Relaxed surfaces of Al3Li5I2Se6 (I-43m)

Miller indices refer to the conventional cell with roughly a = 11.7 Å. A slab's termination, or an adsorbate's site, needn't be the most stable one. Unless it was free, the lattice is the bulk crystal's, which may come from another functional.

A (321) slab (24 Al, 16 I, 40 Li and 48 Se atoms), relaxed in r2SCAN+rVV10 with the first 72 atoms held:
128
Lattice="10.0614 0 0 -3.3538 25.0976 0 0 0 29.6194" pbc="T T F"
Se 5.984 21.898 11.542
Li 5.201 9.639 11.64
Se 5.984 2.953 11.683
Al 8.385 3.137 11.719
I 2.521 9.396 11.724
I -0.833 15.689 11.703
Al -1.677 21.96 11.719
Li 1.847 15.641 11.955
Se 9.338 1.02 12.353
Li 1.641 19.644 12.429
Al 1.677 0.896 12.495
I 5.852 7.171 12.495
Li 8.491 7.171 12.495
Al 5.031 13.445 12.495
Se 2.631 13.323 12.637
Se -0.877 19.883 12.637
Li 1.507 23.799 13.035
Se -1.03 23.774 13.164
Se 9.031 4.827 13.307
Al 8.385 11.204 13.271
Se 5.984 11.389 13.306
Al 5.031 17.479 13.271
Li 1.507 4.703 13.35
Se 2.631 17.54 13.449
Se 5.83 15.279 13.835
Li 5.201 21.33 13.89
Li 4.995 2.784 14.015
Se 2.476 2.484 14.119
Se -1.03 9.046 14.119
Li -1.712 15.219 14.146
I 2.521 21.525 14.058
Li 1.507 9.145 14.205
Se -0.723 12.935 14.647
Li 8.555 0.675 14.745
I 5.875 0.433 14.829
I 2.521 6.726 14.808
Al 1.677 12.997 14.824
Se 5.984 19.087 14.788
Al -1.677 19.271 14.824
Li 5.201 6.677 15.06
Li 4.995 10.68 15.534
Se -0.723 17.154 15.458
Al 8.385 4.482 15.6
Al 1.677 17.031 15.6
Li -1.57 23.305 15.6
I 5.852 23.305 15.6
Se 5.984 4.359 15.742
Se 2.476 10.92 15.742
Li 4.861 14.835 16.14
Se 2.324 14.81 16.269
Al 1.677 2.241 16.376
Se 9.338 2.425 16.411
Al 8.385 8.515 16.376
Se -1.03 20.961 16.412
Li 1.507 20.837 16.455
Se 5.984 8.576 16.554
Se 9.184 6.315 16.94
Li -1.507 12.367 16.995
Li 4.995 18.918 17.12
Se 2.324 0.082 17.224
I 5.875 12.561 17.163
Se 2.476 18.618 17.224
Li 4.861 0.182 17.31
Li 1.641 6.255 17.251
Se 2.631 3.972 17.752
Al 5.031 4.034 17.929
Se -0.723 10.124 17.893
Al 1.677 10.308 17.929
I 5.875 16.567 17.934
Li -1.507 16.81 17.85
I 2.521 22.86 17.913
Li 5.201 22.811 18.165
Li 5.288 22.688 7.64
Se 5.593 20.364 7.842
Li -2.061 20.411 8.137
I 9.288 0.026 8.242
I -0.971 18.113 8.276
Li 1.597 18.242 8.782
Li -1.662 24.648 9.109
I 2.443 15.85 9.178
I 3.445 5.33 9.252
Li 1.224 3.714 9.504
Se -0.75 22.301 9.493
Se 8.902 4.298 9.773
Li 5.011 15.805 9.772
Li 2.231 7.512 9.968
Al 5.124 20.142 10.092
Se 2.605 20.227 10.121
Al 1.508 22.235 10.133
Se 5.564 13.515 10.244
Al 4.985 1.334 10.285
Li 6.368 5.128 10.314
Se 2.584 1.517 10.354
Li 7.96 13.323 10.652
Se 2.583 24.214 10.706
Li 5.218 24.243 10.814
Li -1.816 18.032 10.94
Se -1.049 11.108 11.031
Se 5.668 18.004 10.99
Li 1.246 11.83 11.223
Al 4.73 7.624 18.265
Se 2.544 8.105 18.708
Li 1.422 14.153 18.713
Se 6.062 20.514 18.717
Se 5.977 1.956 18.786
Al -1.519 20.516 18.752
Li 8.568 2.13 18.859
I -1.143 14.31 18.903
Li 8.15 5.909 19.2
Li 4.198 14.565 19.175
Se 2.469 11.937 19.378
Al 1.711 18.053 19.44
Se 5.577 5.77 19.464
Al -1.653 24.529 19.474
Se 5.98 24.876 19.534
Se -0.689 18.519 19.647
Li 1.823 3.291 20.061
Se -0.92 22.408 20.129
Se 2.333 15.994 20.235
Al 4.879 0.822 20.504
Li 1.58 22.105 20.464
I 9.372 3.975 20.648
Al 4.796 20.559 20.671
Se 2.654 19.829 20.943
Se 2.633 1.059 21.027
Al 4.822 23.805 21.249
Se 2.625 24.377 21.85
Se 5.591 21.975 22.376

A (211) slab (18 Al, 12 I, 30 Li and 36 Se atoms), relaxed in r2SCAN+rVV10 with the first 40 atoms held:
96
Lattice="10.0614 0 0 0 16.4302 0 0 0 28.6406" pbc="T T F"
Li 8.214 8.215 11.883
Se 5.678 8.215 12.015
I 5.875 0 12.107
Li 8.349 4.021 12.073
Li 8.349 12.41 12.073
Se 5.83 4.295 12.232
Se 5.83 12.135 12.232
Li 8.555 0 12.364
Li 1.847 5.953 13.189
Li 1.847 10.477 13.189
Al 1.677 2.054 13.309
I 9.229 6.176 13.318
I 9.229 10.255 13.318
Al 1.677 14.376 13.309
Se 9.338 2.147 13.472
Se 9.338 14.283 13.472
Se 2.476 0 14.278
Se 2.631 3.92 14.495
Al 5.031 4.108 14.495
I 2.498 8.215 14.495
Li 5.137 8.215 14.495
Al 5.031 12.323 14.495
Se 2.631 12.51 14.495
Li 4.995 0 14.595
Se 5.984 2.148 15.518
Se 5.984 14.282 15.518
Al 8.385 2.054 15.681
Se 5.678 6.067 15.735
Se 5.678 10.363 15.735
Al 8.385 14.376 15.681
Li 8.214 5.953 15.801
Li 8.214 10.477 15.801
Li 1.507 0 16.626
Se 9.031 0 16.758
Li 1.641 4.194 16.816
Li 1.641 12.236 16.816
I 9.229 8.215 16.85
Se 9.184 3.92 16.975
Se 9.184 12.51 16.975
Li 1.847 8.215 17.107
I 2.799 8.215 6.718
Se 2.179 3.746 7.463
Se 2.179 12.684 7.463
Li 0.025 2.6 7.676
Li 4.544 4.168 7.65
Li 4.544 12.262 7.65
Li 0.025 13.83 7.676
Li 4.705 0 7.82
Li 5.123 8.215 7.763
I 9.641 0 8.266
I 6.069 2.138 8.37
I 6.069 14.292 8.37
Se 5.96 6.1 8.802
Se 5.96 10.331 8.802
Li 2.021 8.215 9.245
Al 8.223 6.162 9.332
Al 8.223 10.268 9.332
Se 9.373 8.215 9.508
Al 1.759 4.153 9.686
Se 9.319 4.183 9.705
Se 9.319 12.247 9.705
Al 1.759 12.277 9.686
Li 1.504 0 10.06
Se 2.576 6.168 10.731
Se 2.576 10.262 10.731
Se 2.315 2.171 10.978
Li 4.915 2.26 10.952
Li 4.915 14.17 10.952
Se 2.315 14.259 10.978
Al 4.935 6.153 11.051
Al 4.935 10.277 11.051
I 2.625 2.034 18.011
I 2.625 14.397 18.011
Se 2.694 6.044 18.092
Al 5.16 6.167 18.136
Al 5.16 10.263 18.136
Se 2.694 10.386 18.092
Li 5.376 2.236 18.163
Li 5.376 14.195 18.163
Se 5.835 8.215 19.094
Al 8.391 3.982 19.306
Al 8.391 12.449 19.306
Se 5.999 4.361 19.378
Se 5.999 12.069 19.378
I 5.674 0 19.547
Li 8.334 0 19.504
Li 8.33 8.215 19.51
Al 1.467 6.619 19.999
Al 1.467 9.812 19.999
Li 1.203 2.25 20.212
Li 1.203 14.181 20.212
Se 9.364 5.985 20.359
Se 9.364 10.446 20.359
Se 8.949 2.173 20.59
Se 8.949 14.257 20.59
Se 2.343 8.215 21.424
